Relaxed structures from a DFT study of In on Ga's site at the intrinsic stacking fault on (111) in GaP (F-43m)

They can include metastable forms, forms that only their symmetry keeps from distorting, and reference structures, such as a clean host or a free molecule. Many lattices were held, and may come from another functional. Learned potentials proposed many of the starting structures, and made any amorphous part.

A periodic cell with the fault and a point defect at one site (95 Ga, 1 In and 96 P atoms), relaxed in r2SCAN:
192
Lattice="11.5961 -6.695 0 0 13.3901 0 0 0 25.2799" pbc="T T T"
P 5.798 -3.347 2.347
P 3.866 0 2.349
P 7.731 0 2.346
P 1.933 3.347 2.349
P 5.797 3.347 2.35
P 9.665 3.348 2.346
P 0 6.694 2.347
P 3.866 6.694 2.346
P 7.732 6.696 2.346
P 1.933 10.044 2.35
P 9.666 -3.348 2.35
P 0.001 0 2.35
Ga 7.731 -4.463 3.133
Ga 1.934 -1.115 3.14
Ga 5.799 -1.116 3.135
Ga 9.662 -1.115 3.133
Ga 0.002 2.231 3.14
Ga 3.865 2.231 3.139
Ga 7.733 2.233 3.132
Ga 1.934 5.579 3.135
Ga 5.8 5.58 3.133
Ga 9.664 5.579 3.136
Ga 0.001 8.926 3.133
Ga 3.865 8.925 3.133
P 7.728 -4.461 5.498
P 1.933 -1.114 5.506
P 5.797 -1.115 5.501
P 9.66 -1.114 5.498
P 0.002 2.231 5.506
P 3.865 2.231 5.506
P 7.734 2.235 5.497
P 1.933 5.578 5.501
P 5.803 5.581 5.497
P 9.665 5.58 5.501
P 0.001 8.922 5.498
P 3.865 8.922 5.497
Ga 9.659 -5.576 6.284
Ga 7.73 -2.23 6.29
Ga 11.591 -2.228 6.284
Ga 1.934 1.116 6.304
Ga 5.804 1.119 6.283
Ga 9.663 1.116 6.287
Ga 3.871 4.467 6.283
Ga 7.733 4.465 6.29
Ga 1.933 7.81 6.29
Ga 5.799 7.811 6.287
Ga 0.001 11.152 6.284
Ga 3.866 11.152 6.284
P 9.654 -5.574 8.646
P 11.587 -2.226 8.646
P 5.808 1.12 8.646
P 3.874 4.47 8.646
P -0.001 11.147 8.646
P 3.866 11.147 8.646
P 7.73 -2.231 8.656
P 1.933 1.116 8.674
P 9.663 1.116 8.652
P 7.732 4.464 8.656
P 1.933 7.81 8.656
P 5.799 7.811 8.652
Ga 3.886 -0.012 9.424
Ga 7.735 0 9.45
Ga 11.594 0.004 9.449
Ga 1.933 3.371 9.425
Ga 11.577 6.683 9.425
Ga 5.8 10.039 9.45
Ga 9.662 -3.347 9.452
Ga 5.799 3.348 9.451
Ga 9.662 3.344 9.45
Ga 3.868 6.699 9.45
Ga 7.728 6.695 9.45
Ga 1.933 10.041 9.452
P 9.667 -3.35 11.831
P 3.977 -0.065 11.786
P 7.753 -0.007 11.828
P 11.591 0.022 11.828
P 5.793 3.344 11.83
P 9.645 3.331 11.828
P 1.932 3.477 11.787
P 11.482 6.63 11.787
P 3.871 6.719 11.828
P 7.707 6.687 11.828
P 1.932 10.048 11.831
P 5.815 10.027 11.828
Ga 7.735 -2.234 12.627
Ga 11.582 -2.199 12.628
In 1.932 1.115 12.633
Ga 5.833 1.11 12.628
Ga 9.663 1.115 12.632
Ga 11.573 4.434 12.628
Ga 3.878 4.497 12.628
Ga 7.725 4.46 12.627
Ga 1.933 7.816 12.627
Ga 5.798 7.811 12.632
Ga 9.625 7.806 12.628
Ga 3.887 11.129 12.628
P 3.867 -2.232 15.007
P 7.731 -2.232 15.005
P 5.799 1.114 15.006
P 9.663 1.115 15.009
P 0 4.465 15.007
P 3.864 4.465 15.006
P 7.73 4.463 15.005
P 11.594 4.462 15.007
P 1.933 7.811 15.005
P 5.798 7.811 15.009
P 9.661 7.809 15.007
P 1.932 1.115 15.144
Ga 5.8 -3.347 15.8
Ga 9.663 -3.348 15.797
Ga 3.884 -0.01 15.831
Ga 7.731 -0.001 15.8
Ga 5.798 3.347 15.797
Ga 9.662 3.347 15.8
Ga 1.933 3.369 15.831
Ga 0.001 6.696 15.8
Ga 3.865 6.696 15.8
Ga 7.729 6.693 15.8
Ga 11.577 6.684 15.831
Ga 1.933 10.043 15.797
P 5.8 -3.347 18.166
P 9.664 -3.348 18.163
P 3.876 -0.007 18.19
P 7.732 -0.002 18.166
P 5.797 3.347 18.163
P 9.661 3.347 18.166
P 1.932 3.36 18.19
P 0.002 6.696 18.166
P 3.864 6.698 18.166
P 7.729 6.693 18.166
P 11.584 6.688 18.189
P 1.932 10.043 18.163
Ga 7.732 -4.465 18.952
Ga 11.594 -4.463 18.959
Ga 5.807 -1.12 18.968
Ga 9.666 -1.116 18.952
Ga 3.867 2.233 18.959
Ga 7.729 2.23 18.952
Ga 1.933 5.589 18.968
Ga 5.796 5.579 18.952
Ga 9.654 5.573 18.968
Ga -0.001 8.928 18.952
Ga 3.866 8.929 18.952
Ga 1.932 12.272 18.959
P 7.732 -4.464 21.319
P 11.595 -4.463 21.324
P 5.803 -1.119 21.331
P 9.665 -1.117 21.319
P 3.866 2.232 21.324
P 7.73 2.231 21.319
P 1.932 5.585 21.331
P 5.797 5.579 21.319
P 9.658 5.576 21.33
P 0 8.928 21.319
P 3.866 8.928 21.319
P 1.932 12.273 21.324
Ga 9.662 -5.58 22.111
Ga 3.866 -2.232 22.111
Ga 7.736 -2.234 22.112
Ga 1.933 1.116 22.109
Ga 5.799 1.115 22.11
Ga 9.663 1.116 22.106
Ga 0 4.463 22.111
Ga 3.865 4.464 22.11
Ga 7.726 4.461 22.112
Ga 1.933 7.816 22.112
Ga 5.798 7.811 22.106
Ga -0.001 11.157 22.111
P 9.664 -5.58 24.476
P 3.866 -2.232 24.476
P 7.734 -2.233 24.477
P 1.933 1.116 24.475
P 5.798 1.115 24.476
P 9.664 1.116 24.472
P 0.001 4.463 24.476
P 3.866 4.464 24.476
P 7.728 4.462 24.476
P 1.933 7.814 24.477
P 5.798 7.811 24.472
P 0 11.158 24.476
Ga 5.799 -3.348 25.261
Ga 9.666 -3.349 25.265
Ga 0 0 25.264
Ga 3.866 0 25.263
Ga 7.732 0 25.261
Ga 1.933 3.347 25.263
Ga 5.797 3.346 25.265
Ga 9.663 3.347 25.261
Ga 0 6.696 25.261
Ga 3.866 6.696 25.261
Ga 7.731 6.695 25.261
Ga 1.933 10.045 25.265

A periodic cell with the fault and a point defect at one site (95 Ga, 1 In and 96 P atoms), relaxed in r2SCAN:
192
Lattice="11.5961 -6.695 0 0 13.3901 0 0 0 25.2799" pbc="T T T"
P 5.791 -3.344 2.339
P 9.663 -3.349 2.345
P 0 0 2.349
P 3.865 0.001 2.345
P 7.731 0 2.348
P 1.934 3.346 2.345
P 9.665 3.347 2.345
P 5.806 3.352 2.339
P 0.001 6.686 2.339
P 3.866 6.695 2.348
P 7.732 6.696 2.346
P 1.932 10.043 2.345
Ga 7.722 -4.458 3.121
Ga 1.934 -1.116 3.136
Ga 5.797 -1.114 3.135
Ga 9.663 -1.119 3.135
Ga 0.001 2.232 3.137
Ga 3.875 2.237 3.121
Ga 7.734 2.232 3.135
Ga 1.934 5.576 3.135
Ga 5.8 5.581 3.135
Ga 9.663 5.579 3.137
Ga 0.001 8.916 3.121
Ga 3.863 8.927 3.135
P 7.714 -4.455 5.482
P 1.932 -1.116 5.504
P 5.794 -1.114 5.502
P 9.663 -1.121 5.502
P -0.001 2.231 5.504
P 3.882 2.24 5.481
P 7.735 2.232 5.502
P 1.933 5.574 5.502
P 5.801 5.581 5.502
P 9.664 5.579 5.504
P 0 8.907 5.481
P 3.861 8.928 5.502
Ga 9.642 -5.567 6.264
Ga 3.864 -2.231 6.295
Ga 7.726 -2.23 6.289
Ga 1.954 1.128 6.264
Ga 5.802 1.117 6.289
Ga 9.663 1.11 6.289
Ga 0 4.461 6.295
Ga 3.87 4.465 6.289
Ga 7.732 4.463 6.295
Ga 1.932 7.806 6.289
Ga 5.793 7.813 6.289
Ga 0 11.133 6.264
P 2.042 1.179 8.615
P 9.552 7.874 8.616
P -0.001 11.03 8.615
P 3.859 -2.229 8.663
P 7.711 -2.219 8.657
P 5.82 1.123 8.656
P 9.659 1.091 8.657
P -0.001 4.456 8.663
P 3.884 4.477 8.657
P 7.736 4.466 8.663
P 1.935 7.787 8.657
P 5.775 7.819 8.657
Ga 9.639 -3.32 9.455
In 0 -0.001 9.456
Ga 3.901 0.006 9.455
Ga 7.73 -0.001 9.455
Ga 9.65 3.312 9.455
Ga 1.956 3.376 9.455
Ga 5.804 3.35 9.455
Ga -0.001 6.687 9.456
Ga 3.864 6.694 9.455
Ga 7.693 6.7 9.455
Ga 1.945 10.008 9.455
Ga 5.79 10.045 9.456
P 5.797 -3.348 11.834
P 9.662 -3.348 11.835
P 3.865 0.001 11.834
P 7.73 -0.001 11.833
P 1.934 3.347 11.834
P 5.798 3.347 11.834
P 9.664 3.346 11.835
P 0 6.694 11.834
P 3.865 6.695 11.833
P 7.73 6.696 11.835
P 1.931 10.042 11.835
P 0 0 11.966
Ga 3.864 -2.232 12.631
Ga 7.73 -2.231 12.631
Ga 5.799 1.115 12.631
Ga 9.662 1.115 12.631
Ga 0 4.462 12.631
Ga 3.865 4.464 12.631
Ga 7.731 4.463 12.631
Ga 1.933 7.81 12.631
Ga 5.796 7.81 12.631
Ga 9.646 -5.57 12.663
Ga 1.949 1.125 12.663
Ga -0.001 11.139 12.663
P 9.653 -5.573 15.033
P 3.864 -2.231 15.009
P 7.729 -2.231 15.009
P 1.943 1.122 15.033
P 5.8 1.117 15.008
P 9.663 1.114 15.008
P 0 4.462 15.009
P 3.867 4.465 15.008
P 7.733 4.464 15.009
P 1.933 7.809 15.008
P 5.797 7.812 15.009
P 0 11.147 15.033
Ga 5.797 -3.347 15.799
Ga 9.661 -3.34 15.809
Ga 0.001 0 15.799
Ga 3.873 -0.001 15.809
Ga 7.731 0 15.799
Ga 5.8 3.348 15.799
Ga 9.659 3.342 15.809
Ga 1.936 3.355 15.809
Ga 0.001 6.694 15.799
Ga 3.866 6.695 15.799
Ga 7.724 6.694 15.809
Ga 1.938 10.037 15.809
P 5.799 -3.348 18.165
P 9.664 -3.344 18.171
P 0.001 0 18.165
P 3.869 -0.001 18.171
P 7.731 0 18.165
P 5.798 3.348 18.164
P 9.661 3.346 18.171
P 1.934 3.351 18.171
P 0.001 6.696 18.164
P 3.866 6.695 18.165
P 7.729 6.694 18.172
P 1.936 10.041 18.171
Ga 7.732 -4.463 18.954
Ga 1.934 -1.116 18.953
Ga 5.802 -1.117 18.955
Ga 9.664 -1.113 18.955
Ga 0.001 2.232 18.953
Ga 3.867 2.232 18.954
Ga 7.729 2.231 18.955
Ga 1.934 5.582 18.955
Ga 5.797 5.578 18.956
Ga 9.665 5.58 18.953
Ga 0.001 8.927 18.954
Ga 3.869 8.926 18.956
P 7.732 -4.463 21.32
P 1.933 -1.115 21.318
P 5.801 -1.116 21.32
P 9.665 -1.114 21.32
P 0.001 2.231 21.318
P 3.867 2.232 21.32
P 7.731 2.231 21.32
P 1.934 5.581 21.32
P 5.798 5.579 21.321
P 9.665 5.58 21.319
P 0.001 8.927 21.32
P 3.868 8.926 21.32
Ga 9.665 -5.579 22.107
Ga 3.866 -2.231 22.104
Ga 7.733 -2.231 22.108
Ga 1.934 1.116 22.107
Ga 5.799 1.115 22.108
Ga 9.664 1.117 22.108
Ga 0.001 4.463 22.104
Ga 3.865 4.464 22.108
Ga 7.733 4.464 22.105
Ga 1.935 7.812 22.108
Ga 5.8 7.81 22.108
Ga 0.001 11.159 22.107
P 9.665 -5.579 24.473
P 3.865 -2.23 24.468
P 7.732 -2.231 24.473
P 1.934 1.116 24.473
P 5.799 1.116 24.473
P 9.664 1.116 24.473
P 0.001 4.461 24.468
P 3.866 4.464 24.473
P 7.734 4.465 24.469
P 1.934 7.811 24.473
P 5.799 7.811 24.474
P 0.001 11.159 24.473
Ga 5.796 -3.345 25.255
Ga 9.665 -3.347 25.26
Ga 0.001 0 25.262
Ga 3.866 0 25.259
Ga 7.732 0 25.262
Ga 1.933 3.348 25.26
Ga 5.802 3.35 25.255
Ga 9.665 3.348 25.26
Ga 0.001 6.691 25.255
Ga 3.867 6.695 25.262
Ga 7.732 6.695 25.26
Ga 1.934 10.043 25.259

A periodic cell with the fault and a point defect at one site (95 Ga, 1 In and 96 P atoms), relaxed in r2SCAN:
192
Lattice="11.5961 -6.695 0 0 13.3901 0 0 0 25.2799" pbc="T T T"
P 7.732 0 2.348
P 3.866 6.695 2.348
P 5.802 -3.349 2.354
P 9.665 -3.348 2.352
P 0.001 0 2.351
P 3.866 0 2.352
P 1.934 3.347 2.353
P 5.796 3.346 2.354
P 9.664 3.347 2.352
P 0.001 6.698 2.354
P 7.732 6.695 2.352
P 1.934 10.042 2.353
Ga 7.734 -4.465 3.142
Ga 1.934 -1.116 3.14
Ga 5.8 -1.116 3.137
Ga 9.664 -1.115 3.137
Ga 0.001 2.231 3.14
Ga 3.865 2.23 3.142
Ga 7.731 2.231 3.137
Ga 1.934 5.58 3.137
Ga 5.799 5.579 3.137
Ga 9.665 5.579 3.139
Ga 0.001 8.929 3.142
Ga 3.867 8.926 3.137
P 7.733 -4.464 5.507
P 1.933 -1.116 5.506
P 5.799 -1.116 5.502
P 9.664 -1.116 5.502
P 0.001 2.231 5.506
P 3.865 2.231 5.507
P 7.732 2.231 5.502
P 1.934 5.579 5.502
P 5.798 5.58 5.502
P 9.665 5.579 5.505
P 0.001 8.928 5.507
P 3.866 8.926 5.502
Ga 9.666 -5.58 6.296
Ga 3.867 -2.232 6.288
Ga 7.731 -2.231 6.29
Ga 1.933 1.115 6.296
Ga 5.8 1.116 6.29
Ga 9.664 1.115 6.29
Ga 0.001 4.464 6.288
Ga 3.867 4.464 6.29
Ga 7.731 4.463 6.288
Ga 1.934 7.81 6.29
Ga 5.798 7.811 6.29
Ga 0.001 11.16 6.296
P 9.664 -5.58 8.662
P 3.868 -2.233 8.651
P 7.729 -2.23 8.654
P 1.932 1.115 8.662
P 5.801 1.117 8.654
P 9.664 1.113 8.654
P 0 4.465 8.652
P 3.867 4.464 8.654
P 7.729 4.462 8.651
P 1.933 7.808 8.654
P 5.796 7.812 8.654
P 0 11.159 8.662
Ga 5.799 -3.348 9.45
Ga 9.663 -3.343 9.443
Ga 3.871 -0.002 9.443
Ga 7.731 0 9.449
Ga 5.798 3.347 9.45
Ga 9.66 3.345 9.443
Ga 1.934 3.352 9.443
Ga 0 6.695 9.45
Ga 3.866 6.695 9.448
Ga 7.727 6.693 9.443
Ga 1.937 10.039 9.443
Ga 0 0 9.464
P 5.8 -3.348 11.828
P 9.662 -3.337 11.817
P 3.876 -0.005 11.816
P 7.731 0 11.825
P 5.797 3.347 11.828
P 9.654 3.341 11.817
P 1.934 3.358 11.817
P 0 6.696 11.828
P 3.865 6.694 11.824
P 7.72 6.69 11.817
P 1.942 10.035 11.817
P -0.001 13.389 11.846
Ga 9.642 -5.568 12.598
Ga 3.866 -2.233 12.624
Ga 7.729 -2.228 12.624
Ga 1.952 1.126 12.597
Ga 5.801 1.116 12.624
Ga 9.662 1.113 12.624
Ga 0 4.464 12.624
Ga 3.866 4.466 12.624
Ga 7.729 4.462 12.624
Ga 1.935 7.807 12.624
Ga 5.794 7.81 12.624
Ga 0 11.134 12.598
P 9.551 -5.515 14.959
P 3.862 -2.23 15.002
P 7.714 -2.215 15.002
P 5.821 1.123 15.002
P 9.659 1.093 15.002
P 2.046 1.181 14.959
P 0 4.458 15.002
P 3.882 4.479 15.002
P 7.734 4.466 15.002
P 1.938 7.788 15.002
P 5.776 7.818 15.001
P 0 11.028 14.959
Ga 5.794 -3.345 15.796
Ga 9.643 -3.318 15.796
In 0.001 0 15.796
Ga 3.902 0.003 15.796
Ga 7.732 0.001 15.801
Ga 9.648 3.315 15.796
Ga 1.953 3.377 15.796
Ga 5.803 3.351 15.796
Ga 0.001 6.688 15.796
Ga 3.866 6.695 15.801
Ga 7.694 6.698 15.796
Ga 1.949 10.01 15.795
P 5.797 -3.346 18.162
P 9.663 -3.346 18.164
P 3.866 -0.001 18.164
P 7.731 0.001 18.167
P 1.932 3.348 18.164
P 5.798 3.348 18.163
P 9.663 3.347 18.164
P 0 6.693 18.163
P 3.865 6.694 18.167
P 7.729 6.695 18.164
P 1.934 10.041 18.164
P 0.001 -0.001 18.3
Ga 7.73 -4.463 18.952
Ga 1.951 -1.127 18.986
Ga 5.799 -1.116 18.955
Ga 9.663 -1.116 18.955
Ga 3.866 2.231 18.952
Ga 7.73 2.232 18.955
Ga -0.001 2.252 18.986
Ga 1.932 5.579 18.955
Ga 5.798 5.579 18.955
Ga 9.645 5.569 18.986
Ga 0 8.925 18.952
Ga 3.866 8.926 18.955
P 7.732 -4.463 21.319
P 1.945 -1.124 21.346
P 5.8 -1.117 21.322
P 9.665 -1.113 21.322
P 0 2.245 21.346
P 3.865 2.231 21.319
P 7.729 2.232 21.322
P 1.931 5.58 21.323
P 5.797 5.577 21.322
P 9.653 5.572 21.346
P 0 8.926 21.319
P 3.868 8.926 21.322
Ga 9.662 -5.578 22.114
Ga 3.876 -2.238 22.125
Ga 7.733 -2.232 22.109
Ga 1.935 1.116 22.114
Ga 5.797 1.114 22.109
Ga 9.662 1.118 22.109
Ga 0 4.474 22.125
Ga 3.863 4.463 22.109
Ga 7.722 4.459 22.124
Ga 1.934 7.812 22.109
Ga 5.8 7.809 22.109
Ga 0.001 11.156 22.115
P 9.663 -5.579 24.48
P 3.871 -2.235 24.487
P 7.733 -2.232 24.476
P 1.935 1.116 24.48
P 5.798 1.115 24.475
P 9.664 1.117 24.476
P 0.001 4.469 24.487
P 3.865 4.463 24.476
P 7.726 4.46 24.487
P 1.934 7.812 24.476
P 5.8 7.81 24.475
P 0.001 11.157 24.48
Ga 5.804 -3.351 25.269
Ga 9.664 -3.347 25.267
Ga 0.001 0 25.265
Ga 3.867 -0.001 25.267
Ga 7.732 0 25.262
Ga 1.934 3.348 25.267
Ga 5.794 3.345 25.269
Ga 9.663 3.347 25.267
Ga 0.001 6.701 25.27
Ga 3.866 6.695 25.262
Ga 7.731 6.695 25.266
Ga 1.934 10.042 25.267

A periodic cell with the fault and a point defect at one site (95 Ga, 1 In and 96 P atoms), relaxed in r2SCAN:
192
Lattice="11.5961 -6.695 0 0 13.3901 0 0 0 25.2799" pbc="T T T"
P 5.794 -3.345 2.346
P 9.646 -3.337 2.324
P 0.001 0.001 2.347
P 3.865 0.001 2.346
P 7.727 0.004 2.345
P 11.595 -0.003 2.346
P 1.932 3.348 2.346
P 5.815 3.359 2.324
P 9.667 3.35 2.345
P 3.865 6.692 2.345
P 7.734 6.699 2.345
P 1.933 10.024 2.324
Ga 7.727 -4.46 3.134
Ga 11.574 -4.45 3.106
Ga 5.797 -1.114 3.138
Ga 9.658 -1.112 3.133
Ga 3.887 2.246 3.106
Ga 7.735 2.236 3.133
Ga 1.932 5.579 3.137
Ga 5.802 5.584 3.133
Ga 9.664 5.581 3.138
Ga 0 8.923 3.134
Ga 3.865 8.923 3.134
Ga 1.933 12.25 3.106
P 11.485 -4.399 5.458
P 5.794 -1.112 5.506
P 9.645 -1.1 5.502
P 7.75 2.242 5.502
P 11.591 2.211 5.502
P 3.974 2.297 5.458
P 1.931 5.576 5.506
P 5.814 5.594 5.502
P 9.667 5.583 5.506
P 3.868 8.906 5.502
P 7.708 8.936 5.502
P 1.933 12.148 5.458
Ga 7.725 -2.227 6.296
Ga 11.574 -2.202 6.293
In 1.932 1.117 6.292
Ga 5.832 1.121 6.294
Ga 9.662 1.118 6.295
Ga 11.582 4.432 6.294
Ga 3.885 4.493 6.294
Ga 7.735 4.468 6.296
Ga 1.932 7.806 6.296
Ga 5.797 7.812 6.295
Ga 9.627 7.816 6.294
Ga 3.88 11.127 6.294
P 9.662 -5.578 8.663
P 3.864 -2.231 8.663
P 7.729 -2.23 8.663
P 11.594 -2.231 8.663
P 5.797 1.118 8.663
P 9.662 1.117 8.662
P 3.864 4.464 8.663
P 7.731 4.465 8.664
P 1.932 7.811 8.663
P 5.797 7.811 8.662
P 0 11.159 8.663
P 1.932 1.116 8.794
Ga 5.796 -3.348 9.458
Ga 9.661 -3.346 9.459
Ga 3.881 -0.009 9.49
Ga 7.73 0.003 9.458
Ga 11.594 0 9.458
Ga 5.798 3.349 9.46
Ga 9.664 3.348 9.458
Ga 1.931 3.367 9.49
Ga 3.865 6.695 9.458
Ga 7.73 6.697 9.458
Ga 11.579 6.686 9.49
Ga 1.932 10.042 9.46
P 5.799 -3.348 11.836
P 9.664 -3.348 11.838
P 7.732 0 11.836
P 5.797 3.347 11.838
P 9.663 3.347 11.836
P 0 6.696 11.836
P 3.865 6.696 11.836
P 7.73 6.695 11.836
P 1.933 10.044 11.838
P 3.876 -0.006 11.86
P 1.932 3.36 11.86
P 11.586 6.689 11.86
Ga 7.731 -2.232 12.632
Ga 11.591 -2.227 12.642
Ga 1.933 1.116 12.631
Ga 5.805 1.117 12.642
Ga 9.663 1.116 12.631
Ga 3.869 4.468 12.642
Ga 7.73 4.463 12.632
Ga 11.594 4.457 12.642
Ga 1.933 7.812 12.632
Ga 5.798 7.81 12.631
Ga 9.657 7.812 12.642
Ga 3.868 11.152 12.643
P 9.662 -5.578 15.016
P 7.731 -2.232 15.009
P 11.594 -2.231 15.016
P 1.934 1.115 15.008
P 5.802 1.117 15.016
P 9.664 1.116 15.007
P 3.869 4.464 15.016
P 7.733 4.464 15.009
P 1.934 7.81 15.009
P 5.799 7.81 15.007
P 0.001 11.155 15.016
P 3.866 11.155 15.016
Ga 5.801 -3.35 15.8
Ga 9.662 -3.346 15.804
Ga 0.001 0 15.798
Ga 3.867 0 15.799
Ga 7.734 -0.001 15.801
Ga 1.934 3.347 15.798
Ga 5.802 3.349 15.804
Ga 9.664 3.346 15.801
Ga 0 6.697 15.8
Ga 3.867 6.696 15.801
Ga 7.73 6.695 15.801
Ga 1.934 10.039 15.804
P 5.8 -3.349 18.164
P 9.664 -3.347 18.167
P 0.001 0 18.163
P 3.866 0 18.163
P 7.733 -0.001 18.164
P 1.934 3.347 18.163
P 5.8 3.348 18.167
P 9.663 3.346 18.165
P 0.001 6.696 18.164
P 3.867 6.696 18.164
P 7.731 6.694 18.165
P 1.934 10.041 18.168
Ga 5.799 -1.116 18.948
Ga 1.934 5.578 18.948
Ga 9.665 5.579 18.948
Ga 7.732 -4.464 18.953
Ga 1.934 -1.116 18.951
Ga 9.665 -1.116 18.952
Ga 0.001 2.231 18.951
Ga 3.866 2.231 18.951
Ga 7.732 2.23 18.953
Ga 5.799 5.58 18.953
Ga 0 8.927 18.953
Ga 3.867 8.927 18.953
P 7.731 -4.464 21.318
P 1.933 -1.116 21.317
P 5.797 -1.115 21.312
P 9.664 -1.116 21.318
P 0.001 2.231 21.317
P 3.866 2.231 21.317
P 7.732 2.231 21.318
P 1.933 5.577 21.312
P 5.799 5.579 21.318
P 9.666 5.58 21.312
P 0 8.926 21.318
P 3.867 8.926 21.318
Ga 9.664 -5.58 22.103
Ga 3.866 -2.231 22.103
Ga 7.729 -2.23 22.099
Ga 1.934 1.116 22.105
Ga 5.798 1.115 22.103
Ga 9.664 1.116 22.106
Ga 0.001 4.463 22.103
Ga 3.865 4.464 22.103
Ga 7.735 4.465 22.099
Ga 1.934 7.807 22.1
Ga 5.799 7.811 22.106
Ga 0 11.159 22.103
P 9.665 -5.578 24.468
P 3.865 -2.232 24.469
P 7.724 -2.227 24.463
P 1.933 1.116 24.472
P 5.798 1.117 24.468
P 9.664 1.116 24.472
P 0 4.463 24.468
P 3.866 4.463 24.468
P 7.739 4.468 24.463
P 1.933 7.803 24.463
P 5.799 7.811 24.472
P 0.002 11.158 24.469
Ga 9.655 -3.342 25.243
Ga 5.807 3.353 25.244
Ga 1.933 10.032 25.244
Ga 5.796 -3.346 25.259
Ga 0 0 25.26
Ga 3.866 0 25.259
Ga 7.729 0.003 25.258
Ga 1.933 3.349 25.259
Ga 9.666 3.349 25.258
Ga 0 6.693 25.259
Ga 3.867 6.693 25.258
Ga 7.733 6.697 25.258
